Relaxed crystal structures

YCd2 (I4/mmm), relaxed in PBE:
{"group": "I4/mmm", "cell": {"a": 3.477, "c": 12.233}, "sites": [["Y", "2a", 0, 0, 0], ["Cd", "4e", 0, 0, 0.325]]}
